Relaxed crystal structures

PtIn8(PF6)7F6 (P1), relaxed in r2SCAN:
{"group": "P1", "cell": {"a": 10.61, "b": 10.843, "c": 11.031, "alpha": 116.07, "beta": 115.72, "gamma": 61.66}, "sites": [["In", "1a", 0, 0, 0], ["In", "1a", 0.0111, 0.0084, 0.5019], ["In", "1a", 0.0189, 0.4638, 0.0371], ["In", "1a", 0.0149, 0.503, 0.5159], ["In", "1a", 0.4949, 0.0026, 0.0008], ["In", "1a", 0.4954, 0.0102, 0.4812], ["In", "1a", 0.4928, 0.5101, 0.009], ["In", "1a", 0.4974, 0.5016, 0.5029], ["Pt", "1a", 0.2489, 0.2537, 0.2509], ["P", "1a", 0.2404, 0.2703, 0.7646], ["P", "1a", 0.2454, 0.7501, 0.2498], ["P", "1a", 0.2496, 0.7564, 0.751], ["P", "1a", 0.7507, 0.2555, 0.2546], ["P", "1a", 0.7544, 0.2679, 0.7569], ["P", "1a", 0.7703, 0.7374, 0.2327], ["P", "1a", 0.7528, 0.7519, 0.7559], ["F", "1a", 0.0336, 0.3621, 0.1826], ["F", "1a", 0.4599, 0.1497, 0.3104], ["F", "1a", 0.2285, 0.0888, 0.0835], ["F", "1a", 0.2677, 0.4203, 0.4172], ["F", "1a", 0.2561, 0.3506, 0.1404], ["F", "1a", 0.2344, 0.1633, 0.3581], ["F", "1a", 0.0996, 0.2646, 0.6245], ["F", "1a", 0.3783, 0.2756, 0.9068], ["F", "1a", 0.3006, 0.0946, 0.7244], ["F", "1a", 0.1764, 0.4463, 0.8071], ["F", "1a", 0.3359, 0.2621, 0.6794], ["F", "1a", 0.1411, 0.2793, 0.8521], ["F", "1a", 0.0687, 0.8427, 0.2155], ["F", "1a", 0.4229, 0.6579, 0.2836], ["F", "1a", 0.215, 0.6158, 0.1095], ["F", "1a", 0.2752, 0.8841, 0.3899], ["F", "1a", 0.2629, 0.8204, 0.1578], ["F", "1a", 0.2299, 0.6787, 0.3415], ["F", "1a", 0.1107, 0.7448, 0.6092], ["F", "1a", 0.3883, 0.7676, 0.8929], ["F", "1a", 0.3285, 0.58, 0.7045], ["F", "1a", 0.1706, 0.9324, 0.7977], ["F", "1a", 0.3345, 0.7696, 0.6684], ["F", "1a", 0.1647, 0.7428, 0.8337], ["F", "1a", 0.5704, 0.3264, 0.2059], ["F", "1a", 0.931, 0.1842, 0.3032], ["F", "1a", 0.7443, 0.1086, 0.1234], ["F", "1a", 0.7574, 0.4021, 0.3856], ["F", "1a", 0.7596, 0.3254, 0.1567], ["F", "1a", 0.7418, 0.1851, 0.3522], ["F", "1a", 0.6159, 0.2458, 0.6199], ["F", "1a", 0.8995, 0.2913, 0.9013], ["F", "1a", 0.8469, 0.0947, 0.7182], ["F", "1a", 0.6685, 0.4419, 0.8024], ["F", "1a", 0.8297, 0.2863, 0.6703], ["F", "1a", 0.6862, 0.2497, 0.8502], ["F", "1a", 0.5907, 0.8004, 0.186], ["F", "1a", 0.9523, 0.6673, 0.2731], ["F", "1a", 0.7674, 0.5976, 0.0861], ["F", "1a", 0.7784, 0.8703, 0.376], ["F", "1a", 0.7711, 0.8284, 0.1513], ["F", "1a", 0.7705, 0.642, 0.3104], ["F", "1a", 0.6125, 0.7494, 0.6152], ["F", "1a", 0.8934, 0.7546, 0.8965], ["F", "1a", 0.8285, 0.5758, 0.6989], ["F", "1a", 0.6775, 0.9286, 0.813], ["F", "1a", 0.8382, 0.7722, 0.678], ["F", "1a", 0.6673, 0.7325, 0.8337]]}

In8Tc(PF6)7F6 (P1), relaxed in r2SCAN:
{"group": "P1", "cell": {"a": 10.548, "b": 11.199, "c": 11.273, "alpha": 116.42, "beta": 118.52, "gamma": 59.82}, "sites": [["In", "1a", 0, 0, 0], ["In", "1a", 0.0245, -0.0031, 0.5047], ["In", "1a", -0.008, 0.4918, -0.0027], ["In", "1a", 0.0519, 0.4791, 0.485], ["In", "1a", 0.491, 0.0468, 0.031], ["In", "1a", 0.529, 0.0001, 0.5095], ["In", "1a", 0.479, 0.5226, -0.0094], ["In", "1a", 0.5264, 0.5171, 0.5188], ["Tc", "1a", 0.2777, 0.2407, 0.2452], ["P", "1a", 0.2676, 0.237, 0.7533], ["P", "1a", 0.2576, 0.7549, 0.2542], ["P", "1a", 0.2511, 0.7614, 0.7519], ["P", "1a", 0.7397, 0.2618, 0.2491], ["P", "1a", 0.759, 0.2489, 0.7483], ["P", "1a", 0.7465, 0.7596, 0.2372], ["P", "1a", 0.7503, 0.7626, 0.7755], ["F", "1a", 0.0633, 0.3613, 0.2228], ["F", "1a", 0.4945, 0.1163, 0.2522], ["F", "1a", 0.2302, 0.0707, 0.1249], ["F", "1a", 0.3281, 0.4098, 0.3628], ["F", "1a", 0.2787, 0.2552, 0.0781], ["F", "1a", 0.2903, 0.2137, 0.4083], ["F", "1a", 0.1153, 0.2732, 0.6196], ["F", "1a", 0.425, 0.1988, 0.8916], ["F", "1a", 0.3417, 0.0784, 0.6592], ["F", "1a", 0.1989, 0.3942, 0.8517], ["F", "1a", 0.3516, 0.2972, 0.7179], ["F", "1a", 0.1887, 0.1745, 0.7924], ["F", "1a", 0.0717, 0.834, 0.2065], ["F", "1a", 0.444, 0.6771, 0.3026], ["F", "1a", 0.2411, 0.6022, 0.1552], ["F", "1a", 0.274, 0.9085, 0.3529], ["F", "1a", 0.2605, 0.7803, 0.1242], ["F", "1a", 0.255, 0.7297, 0.3841], ["F", "1a", 0.1014, 0.7677, 0.6094], ["F", "1a", 0.4007, 0.7538, 0.8939], ["F", "1a", 0.3363, 0.5925, 0.6823], ["F", "1a", 0.1655, 0.9287, 0.8211], ["F", "1a", 0.3262, 0.8051, 0.6896], ["F", "1a", 0.1758, 0.7164, 0.8139], ["F", "1a", 0.5558, 0.3494, 0.2125], ["F", "1a", 0.921, 0.1647, 0.2793], ["F", "1a", 0.7012, 0.1109, 0.1412], ["F", "1a", 0.7753, 0.4043, 0.3505], ["F", "1a", 0.7353, 0.2852, 0.1163], ["F", "1a", 0.7428, 0.2299, 0.3764], ["F", "1a", 0.6048, 0.2689, 0.6112], ["F", "1a", 0.9137, 0.2294, 0.8858], ["F", "1a", 0.837, 0.084, 0.6653], ["F", "1a", 0.6813, 0.4141, 0.8314], ["F", "1a", 0.8334, 0.3009, 0.6924], ["F", "1a", 0.6859, 0.1968, 0.8047], ["F", "1a", 0.5643, 0.823, 0.2127], ["F", "1a", 0.9285, 0.6966, 0.2581], ["F", "1a", 0.7272, 0.6224, 0.1034], ["F", "1a", 0.7671, 0.8973, 0.3682], ["F", "1a", 0.7109, 0.8453, 0.1307], ["F", "1a", 0.7813, 0.6755, 0.3404], ["F", "1a", 0.5895, 0.7916, 0.6466], ["F", "1a", 0.9096, 0.7376, 0.9069], ["F", "1a", 0.8321, 0.6145, 0.6758], ["F", "1a", 0.6667, 0.9147, 0.8783], ["F", "1a", 0.8019, 0.8499, 0.7359], ["F", "1a", 0.6966, 0.6796, 0.8181]]}

CuIn8(PF6)7F6 (P1), relaxed in r2SCAN:
{"group": "P1", "cell": {"a": 10.809, "b": 11.202, "c": 11.922, "alpha": 117.01, "beta": 123.2, "gamma": 59.35}, "sites": [["In", "1a", 0, 0, 0], ["In", "1a", -0.0721, 0.0055, 0.4625], ["In", "1a", -0.0279, 0.4355, -0.0388], ["In", "1a", -0.0189, 0.3704, 0.2809], ["In", "1a", 0.384, 0.0683, 0.0871], ["In", "1a", 0.3799, 0.022, 0.3881], ["In", "1a", 0.4436, 0.4697, -0.0952], ["In", "1a", 0.4971, 0.5721, 0.5038], ["Cu", "1a", 0.3805, 0.3897, 0.3936], ["P", "1a", 0.111, 0.3372, 0.6151], ["P", "1a", 0.1978, 0.7098, 0.2019], ["P", "1a", 0.2568, 0.8355, 0.7602], ["P", "1a", 0.6649, 0.217, 0.1533], ["P", "1a", 0.6901, 0.2404, 0.6866], ["P", "1a", 0.7023, 0.7341, 0.2241], ["P", "1a", 0.6979, 0.7668, 0.6954], ["F", "1a", -0.0854, 0.3515, 0.0819], ["F", "1a", 0.4395, 0.1817, 0.2874], ["F", "1a", 0.2753, -0.0158, 0.1103], ["F", "1a", 0.1604, 0.4384, 0.3636], ["F", "1a", 0.2113, 0.2308, 0.0021], ["F", "1a", 0.0973, 0.1579, 0.2623], ["F", "1a", -0.0307, 0.3898, 0.653], ["F", "1a", 0.64, 0.1909, 1.0007], ["F", "1a", 0.0802, 0.1886, 0.5196], ["F", "1a", 0.135, 0.4889, 0.6971], ["F", "1a", 0.2422, 0.2886, 0.5615], ["F", "1a", 0.2393, 0.2718, 0.7457], ["F", "1a", 0.0127, 0.7507, 0.1106], ["F", "1a", 0.388, 0.6729, 0.2987], ["F", "1a", 0.2158, 0.5526, 0.1885], ["F", "1a", 0.1842, 0.8693, 0.2196], ["F", "1a", 0.2317, 0.6515, 0.0672], ["F", "1a", 0.1713, 0.7705, 0.3425], ["F", "1a", 0.1261, 0.7725, 0.6309], ["F", "1a", 0.3988, 0.9064, 0.9009], ["F", "1a", 0.3968, 0.7068, 0.7194], ["F", "1a", 0.1296, 0.9705, 0.8153], ["F", "1a", 0.2363, 0.9269, 0.6756], ["F", "1a", 0.2871, 0.7502, 0.8561], ["F", "1a", 0.5014, 0.347, 0.1299], ["F", "1a", 0.8277, 0.0852, 0.1775], ["F", "1a", 0.571, 0.1032, 0.0923], ["F", "1a", 0.9735, 0.409, 0.4711], ["F", "1a", 0.7577, 0.3289, 0.2115], ["F", "1a", 0.6903, 0.2422, 0.3064], ["F", "1a", 0.5094, 0.2732, 0.5688], ["F", "1a", 0.869, 0.2098, 0.804], ["F", "1a", 0.7369, 0.0763, 0.6013], ["F", "1a", 0.6418, 0.4075, 0.7702], ["F", "1a", 0.7373, 0.2802, 0.6033], ["F", "1a", 0.642, 0.203, 0.7694], ["F", "1a", 0.5409, 0.7443, 0.2068], ["F", "1a", 0.8651, 0.721, 0.2414], ["F", "1a", 0.6685, 0.6392, 0.0694], ["F", "1a", 0.7359, 0.829, 0.3787], ["F", "1a", 0.6109, 0.8834, 0.1688], ["F", "1a", 0.7953, 0.5858, 0.2832], ["F", "1a", 0.5005, 0.8067, 0.6058], ["F", "1a", 0.8834, 0.7159, 0.7731], ["F", "1a", 0.7077, 0.6436, 0.5515], ["F", "1a", 0.6719, 0.881, 0.8278], ["F", "1a", 0.6875, 0.8795, 0.643], ["F", "1a", 0.6947, 0.6446, 0.7347]]}

In8Cr(PF6)7F6 (P1), relaxed in r2SCAN:
{"group": "P1", "cell": {"a": 10.519, "b": 10.77, "c": 11.453, "alpha": 118.09, "beta": 118.26, "gamma": 61.65}, "sites": [["In", "1a", 0, 0, 0], ["In", "1a", -0.012, -0.0158, 0.5187], ["In", "1a", 0.0194, 0.4715, 0.0239], ["In", "1a", 0.0068, 0.4838, 0.491], ["In", "1a", 0.4584, 0.0705, 0.0535], ["In", "1a", 0.4208, 0.0351, 0.449], ["In", "1a", 0.5102, 0.4891, -0.0041], ["In", "1a", 0.4966, 0.5069, 0.5273], ["Cr", "1a", 0.2516, 0.2394, 0.255], ["P", "1a", 0.2662, 0.2148, 0.7524], ["P", "1a", 0.2628, 0.7535, 0.2763], ["P", "1a", 0.2627, 0.7466, 0.7712], ["P", "1a", 0.7458, 0.2219, 0.2485], ["P", "1a", 0.7334, 0.233, 0.7474], ["P", "1a", 0.7305, 0.7434, 0.2617], ["P", "1a", 0.7576, 0.7355, 0.7663], ["F", "1a", 0.0716, 0.2678, 0.1046], ["F", "1a", 0.4396, 0.1973, 0.4056], ["F", "1a", 0.3386, 0.041, 0.1419], ["F", "1a", 0.1765, 0.4289, 0.3717], ["F", "1a", 0.343, 0.2886, 0.1783], ["F", "1a", 0.1947, 0.1502, 0.3254], ["F", "1a", 0.0845, 0.2547, 0.6943], ["F", "1a", 0.4472, 0.1752, 0.8144], ["F", "1a", 0.2847, 0.0418, 0.6736], ["F", "1a", 0.2461, 0.3884, 0.8338], ["F", "1a", 0.2633, 0.2302, 0.6154], ["F", "1a", 0.2689, 0.1998, 0.8929], ["F", "1a", 0.1134, 0.7875, 0.147], ["F", "1a", 0.4155, 0.7244, 0.4067], ["F", "1a", 0.3362, 0.5957, 0.1745], ["F", "1a", 0.1931, 0.9169, 0.3792], ["F", "1a", 0.3409, 0.8333, 0.2451], ["F", "1a", 0.188, 0.6808, 0.311], ["F", "1a", 0.0791, 0.8157, 0.7249], ["F", "1a", 0.4454, 0.6779, 0.8165], ["F", "1a", 0.2516, 0.5798, 0.6906], ["F", "1a", 0.2732, 0.9148, 0.8515], ["F", "1a", 0.257, 0.7515, 0.6292], ["F", "1a", 0.2669, 0.7432, 0.9127], ["F", "1a", 0.5991, 0.2295, 0.1017], ["F", "1a", 0.8841, 0.2121, 0.3913], ["F", "1a", 0.8299, 0.0552, 0.1666], ["F", "1a", 0.6553, 0.3871, 0.3261], ["F", "1a", 0.8212, 0.287, 0.2062], ["F", "1a", 0.6617, 0.1539, 0.2835], ["F", "1a", 0.5514, 0.3173, 0.708], ["F", "1a", 0.916, 0.1494, 0.788], ["F", "1a", 0.7048, 0.0761, 0.643], ["F", "1a", 0.7606, 0.3913, 0.8523], ["F", "1a", 0.7372, 0.259, 0.6213], ["F", "1a", 0.7323, 0.2072, 0.8752], ["F", "1a", 0.5888, 0.7546, 0.1201], ["F", "1a", 0.8722, 0.736, 0.4064], ["F", "1a", 0.8273, 0.5845, 0.177], ["F", "1a", 0.6325, 0.9045, 0.3493], ["F", "1a", 0.7979, 0.8299, 0.2347], ["F", "1a", 0.6635, 0.6591, 0.2919], ["F", "1a", 0.5741, 0.7738, 0.7071], ["F", "1a", 0.941, 0.6954, 0.825], ["F", "1a", 0.7769, 0.559, 0.6825], ["F", "1a", 0.7375, 0.9106, 0.8499], ["F", "1a", 0.751, 0.7535, 0.6314], ["F", "1a", 0.7639, 0.7163, 0.9009]]}

In8Tc(PF6)7F6 (P-1), relaxed in HSEsol:
{"group": "P-1", "cell": {"a": 10.714, "b": 11.286, "c": 11.29, "alpha": 65.03, "beta": 61.88, "gamma": 61.71}, "sites": [["In", "2i", 0.2264, 0.2531, 0.2475], ["In", "2i", 0.2308, 0.7437, 0.2568], ["In", "2i", 0.2738, 0.2544, 0.749], ["In", "2i", 0.2784, 0.7506, 0.7475], ["Tc", "1a", 0, 0, 0], ["P", "1b", 0, 0, 0.5], ["P", "1c", 0, 0.5, 0], ["P", "1d", 0.5, 0, 0], ["P", "1e", 0.5, 0.5, 0], ["P", "1f", 0.5, 0, 0.5], ["P", "1g", 0, 0.5, 0.5], ["P", "1h", 0.5, 0.5, 0.5], ["F", "2i", 0.0025, 0.4728, 0.8702], ["F", "2i", 0.0196, 0.971, 0.8421], ["F", "2i", 0.0403, 0.6383, 0.9002], ["F", "2i", 0.0545, 0.0931, 0.5273], ["F", "2i", 0.0584, 0.5799, 0.5406], ["F", "2i", 0.0706, 0.1511, 0.8871], ["F", "2i", 0.0712, 0.3562, 0.5997], ["F", "2i", 0.0881, 0.8625, 0.5939], ["F", "2i", 0.1483, 0.977, 0.3647], ["F", "2i", 0.1558, 0.4694, 0.3724], ["F", "2i", 0.176, 0.4095, 0.9669], ["F", "2i", 0.1933, 0.8769, 0.9864], ["F", "2i", 0.3212, 0.5708, 0.0385], ["F", "2i", 0.3234, 0.0863, 0.0308], ["F", "2i", 0.3433, 0.5362, 0.6248], ["F", "2i", 0.3532, 0.0248, 0.6362], ["F", "2i", 0.4152, 0.1424, 0.4078], ["F", "2i", 0.4335, 0.6438, 0.3965], ["F", "2i", 0.4368, 0.9153, 0.4708], ["F", "2i", 0.4391, 0.422, 0.4599], ["F", "2i", 0.4635, 0.8598, 0.0995], ["F", "2i", 0.4811, 0.3539, 0.1027], ["F", "2i", 0.4896, 0.5399, 0.1263], ["F", "2i", 0.4916, 0.0309, 0.1305]]}

In8Ir(PF6)7F6 (P-1), relaxed in r2SCAN:
{"group": "P-1", "cell": {"a": 10.409, "b": 10.911, "c": 11.192, "alpha": 64.96, "beta": 62.3, "gamma": 61.94}, "sites": [["In", "2i", 0.2225, 0.7636, 0.7552], ["In", "2i", 0.2284, 0.2486, 0.753], ["In", "2i", 0.2672, 0.7445, 0.2541], ["In", "2i", 0.2701, 0.2491, 0.2508], ["Ir", "1a", 0, 0, 0], ["P", "1b", 0, 0, 0.5], ["P", "1c", 0, 0.5, 0], ["P", "1d", 0.5, 0, 0], ["P", "1e", 0.5, 0.5, 0], ["P", "1f", 0.5, 0, 0.5], ["P", "1g", 0, 0.5, 0.5], ["P", "1h", 0.5, 0.5, 0.5], ["F", "2i", 0.0045, 0.4867, 0.3589], ["F", "2i", 0.0039, 0.6623, 0.421], ["F", "2i", 0.0037, 0.9734, 0.3658], ["F", "2i", 0.0065, 0.1597, 0.4087], ["F", "2i", 0.0685, 0.3458, 0.1013], ["F", "2i", 0.0693, 0.5737, 0.0434], ["F", "2i", 0.0709, 0.103, 0.0408], ["F", "2i", 0.0843, 0.824, 0.1251], ["F", "2i", 0.1595, 0.4646, 0.8712], ["F", "2i", 0.1861, 0.4369, 0.4493], ["F", "2i", 0.1858, 0.9351, 0.4505], ["F", "2i", 0.188, 0.9554, 0.8448], ["F", "2i", 0.3147, 0.5733, 0.5442], ["F", "2i", 0.3156, 0.0796, 0.5412], ["F", "2i", 0.3426, 0.5256, 0.1329], ["F", "2i", 0.3463, 0.0226, 0.1366], ["F", "2i", 0.4199, 0.158, 0.9106], ["F", "2i", 0.4213, 0.654, 0.9042], ["F", "2i", 0.4299, 0.9291, 0.9544], ["F", "2i", 0.437, 0.4212, 0.9562], ["F", "2i", 0.476, 0.8472, 0.5997], ["F", "2i", 0.483, 0.3448, 0.5996], ["F", "2i", 0.4961, 0.5333, 0.63], ["F", "2i", 0.4977, 0.0305, 0.6307]]}

In8Ir(PF6)7F6 (P-1), no spin, relaxed in r2SCAN:
{"group": "P-1", "cell": {"a": 10.406, "b": 10.751, "c": 11.033, "alpha": 65.21, "beta": 63.25, "gamma": 62.69}, "sites": [["In", "2i", 0.2377, 0.7532, 0.7467], ["In", "2i", 0.2033, 0.2084, 0.7875], ["In", "2i", 0.2605, 0.74, 0.26], ["In", "2i", 0.2602, 0.2531, 0.256], ["Ir", "1a", 0, 0, 0], ["P", "1b", 0, 0, 0.5], ["P", "1c", 0, 0.5, 0], ["P", "1d", 0.5, 0, 0], ["P", "1e", 0.5, 0.5, 0], ["P", "1f", 0.5, 0, 0.5], ["P", "1g", 0, 0.5, 0.5], ["P", "1h", 0.5, 0.5, 0.5], ["F", "2i", -0.0094, 0.5118, 0.3523], ["F", "2i", -0.0283, 0.6726, 0.4502], ["F", "2i", -0.0033, 0.9734, 0.3673], ["F", "2i", -0.002, 0.1643, 0.409], ["F", "2i", 0.0335, 0.356, 0.1278], ["F", "2i", 0.0959, 0.5632, 0.0265], ["F", "2i", 0.0899, 0.1089, 0.025], ["F", "2i", 0.0466, 0.8179, 0.1459], ["F", "2i", 0.1547, 0.4209, 0.8894], ["F", "2i", 0.1819, 0.4675, 0.4296], ["F", "2i", 0.1841, 0.9422, 0.4429], ["F", "2i", 0.1957, 0.9665, 0.8483], ["F", "2i", 0.32, 0.5957, 0.536], ["F", "2i", 0.3164, 0.061, 0.5418], ["F", "2i", 0.3386, 0.529, 0.1262], ["F", "2i", 0.3489, 0.0198, 0.1362], ["F", "2i", 0.4071, 0.1432, 0.9014], ["F", "2i", 0.4347, 0.6601, 0.901], ["F", "2i", 0.4486, 0.8984, 0.9698], ["F", "2i", 0.4375, 0.4319, 0.9415], ["F", "2i", 0.4956, 0.8381, 0.594], ["F", "2i", 0.4584, 0.3556, 0.6058], ["F", "2i", 0.5068, 0.5301, 0.6292], ["F", "2i", 0.4865, 0.0335, 0.6366]]}

AgIn8(PF6)7F6 (P1), relaxed in r2SCAN:
{"group": "P1", "cell": {"a": 10.738, "b": 9.888, "c": 12.255, "alpha": 119.64, "beta": 108.35, "gamma": 67.38}, "sites": [["In", "1a", 0, 0, 0], ["In", "1a", -0.0865, 0.2771, 0.5061], ["In", "1a", 0.1317, 0.395, 0.0625], ["In", "1a", 0.1317, 0.3691, 0.3603], ["In", "1a", 0.4755, -0.0179, -0.093], ["In", "1a", 0.6024, 0.1258, 0.5071], ["In", "1a", 0.4865, 0.6157, -0.0061], ["In", "1a", 0.4214, 0.5722, 0.4006], ["Ag", "1a", 0.3621, 0.1124, 0.1945], ["P", "1a", 0.3485, 0.1572, 0.6757], ["P", "1a", 0.2294, 0.8498, 0.2426], ["P", "1a", 0.2351, 0.738, 0.7219], ["P", "1a", 0.6782, 0.2364, 0.1695], ["P", "1a", 0.7659, 0.2826, 0.7895], ["P", "1a", 0.7308, 0.7686, 0.3039], ["P", "1a", 0.7415, 0.7234, 0.7028], ["F", "1a", 0.1138, 0.2079, 0.1285], ["F", "1a", 0.4263, 0.2307, 0.4247], ["F", "1a", 0.495, -0.1244, 0.0183], ["F", "1a", 0.2595, 0.4282, 0.2716], ["F", "1a", 0.3357, 0.1755, 0.0073], ["F", "1a", 0.1289, 0.0324, 0.2838], ["F", "1a", 0.257, 0.2117, 0.568], ["F", "1a", 0.461, 0.0949, 0.789], ["F", "1a", 0.3378, -0.0216, 0.5947], ["F", "1a", 0.3812, 0.3261, 0.7611], ["F", "1a", 0.4918, 0.0943, 0.609], ["F", "1a", 0.2266, 0.2093, 0.7467], ["F", "1a", 0.108, 0.7827, 0.1366], ["F", "1a", 0.6087, 0.6931, 0.2687], ["F", "1a", 0.3309, 0.6665, 0.1958], ["F", "1a", 0.353, 0.9177, 0.3429], ["F", "1a", 0.2744, 0.872, 0.1353], ["F", "1a", 0.1877, 0.8262, 0.3451], ["F", "1a", 0.0958, 0.8756, 0.7252], ["F", "1a", 0.3852, 0.6156, 0.7262], ["F", "1a", 0.1634, 0.6056, 0.6848], ["F", "1a", 0.3172, 0.8836, 0.7645], ["F", "1a", 0.2334, 0.6932, 0.5765], ["F", "1a", 0.2464, 0.7956, 0.8732], ["F", "1a", 0.5485, 0.3661, 0.1354], ["F", "1a", 0.8045, 0.0963, 0.1931], ["F", "1a", 0.6411, 0.0921, 0.0171], ["F", "1a", 0.7131, 0.368, 0.3103], ["F", "1a", 0.7716, 0.2726, 0.1134], ["F", "1a", 0.5807, 0.1896, 0.2143], ["F", "1a", 0.6256, 0.345, 0.6955], ["F", "1a", 0.8989, 0.2088, 0.8683], ["F", "1a", 0.773, 0.0984, 0.6683], ["F", "1a", 0.7478, 0.4635, 0.8947], ["F", "1a", 0.8582, 0.3063, 0.7236], ["F", "1a", 0.6702, 0.2532, 0.8465], ["F", "1a", 0.6125, 0.9355, 0.2924], ["F", "1a", 0.844, 0.8589, 0.3484], ["F", "1a", 0.8379, 0.6222, 0.3312], ["F", "1a", 0.7246, 1.1994, 0.4665], ["F", "1a", 0.7459, 0.6916, 0.1592], ["F", "1a", 0.7005, 0.8688, 0.4585], ["F", "1a", 0.6148, 0.7825, 0.6111], ["F", "1a", 0.8526, 0.6685, 0.8047], ["F", "1a", 0.7126, 0.5479, 0.6302], ["F", "1a", 0.7547, 0.9035, 0.7842], ["F", "1a", 0.8484, 0.67, 0.6155], ["F", "1a", 0.6184, 0.7791, 0.8004]]}

In8Rh(PF6)7F6 (P1), relaxed in r2SCAN:
{"group": "P1", "cell": {"a": 10.766, "b": 10.494, "c": 11.535, "alpha": 118.13, "beta": 118.26, "gamma": 61.68}, "sites": [["In", "1a", 0, 0, 0], ["In", "1a", 0.0187, -0.0111, 0.529], ["In", "1a", 0.0323, 0.4869, 0.0401], ["In", "1a", 0.0354, 0.4738, 0.4956], ["In", "1a", 0.4703, 0.0673, 0.0676], ["In", "1a", 0.4421, 0.0385, 0.4851], ["In", "1a", 0.5269, 0.509, 0.0083], ["In", "1a", 0.5083, 0.4963, 0.5266], ["Rh", "1a", 0.2743, 0.236, 0.2718], ["P", "1a", 0.2917, 0.235, 0.7747], ["P", "1a", 0.2925, 0.7493, 0.2803], ["P", "1a", 0.2741, 0.7634, 0.7772], ["P", "1a", 0.7495, 0.2345, 0.2464], ["P", "1a", 0.7652, 0.2345, 0.7561], ["P", "1a", 0.7696, 0.7643, 0.2618], ["P", "1a", 0.7684, 0.742, 0.7566], ["F", "1a", 0.0745, 0.3186, 0.152], ["F", "1a", 0.4773, 0.148, 0.3907], ["F", "1a", 0.3139, 0.0438, 0.1155], ["F", "1a", 0.2421, 0.426, 0.4259], ["F", "1a", 0.3521, 0.2972, 0.1882], ["F", "1a", 0.2209, 0.154, 0.3599], ["F", "1a", 0.1185, 0.2554, 0.6883], ["F", "1a", 0.4649, 0.2155, 0.8584], ["F", "1a", 0.3317, 0.0536, 0.7079], ["F", "1a", 0.2521, 0.4166, 0.8375], ["F", "1a", 0.3125, 0.2388, 0.6415], ["F", "1a", 0.2714, 0.2304, 0.9043], ["F", "1a", 0.1272, 0.8415, 0.2041], ["F", "1a", 0.4593, 0.6634, 0.3609], ["F", "1a", 0.3026, 0.6148, 0.1367], ["F", "1a", 0.2843, 0.8921, 0.4281], ["F", "1a", 0.3609, 0.8382, 0.2512], ["F", "1a", 0.2272, 0.669, 0.3172], ["F", "1a", 0.1171, 0.7348, 0.6702], ["F", "1a", 0.431, 0.7941, 0.8845], ["F", "1a", 0.36, 0.5814, 0.7383], ["F", "1a", 0.1892, 0.9455, 0.8159], ["F", "1a", 0.3029, 0.7663, 0.653], ["F", "1a", 0.2463, 0.7584, 0.9005], ["F", "1a", 0.5856, 0.3152, 0.152], ["F", "1a", 0.9085, 0.1502, 0.3395], ["F", "1a", 0.77, 0.0884, 0.1101], ["F", "1a", 0.7245, 0.3768, 0.3816], ["F", "1a", 0.8243, 0.3118, 0.2164], ["F", "1a", 0.6682, 0.1537, 0.2727], ["F", "1a", 0.5966, 0.2238, 0.6786], ["F", "1a", 0.9322, 0.2458, 0.834], ["F", "1a", 0.8338, 0.0517, 0.7119], ["F", "1a", 0.6956, 0.4181, 0.8009], ["F", "1a", 0.7654, 0.2297, 0.6138], ["F", "1a", 0.7632, 0.2407, 0.8987], ["F", "1a", 0.6075, 0.8631, 0.1756], ["F", "1a", 0.9295, 0.6665, 0.3449], ["F", "1a", 0.7759, 0.624, 0.1175], ["F", "1a", 0.7596, 0.9046, 0.4034], ["F", "1a", 0.8528, 0.8334, 0.2326], ["F", "1a", 0.6842, 0.6951, 0.2881], ["F", "1a", 0.5924, 0.7627, 0.6745], ["F", "1a", 0.9452, 0.7224, 0.839], ["F", "1a", 0.8076, 0.5586, 0.6985], ["F", "1a", 0.7302, 0.926, 0.815], ["F", "1a", 0.7855, 0.7362, 0.6223], ["F", "1a", 0.7519, 0.7487, 0.8912]]}
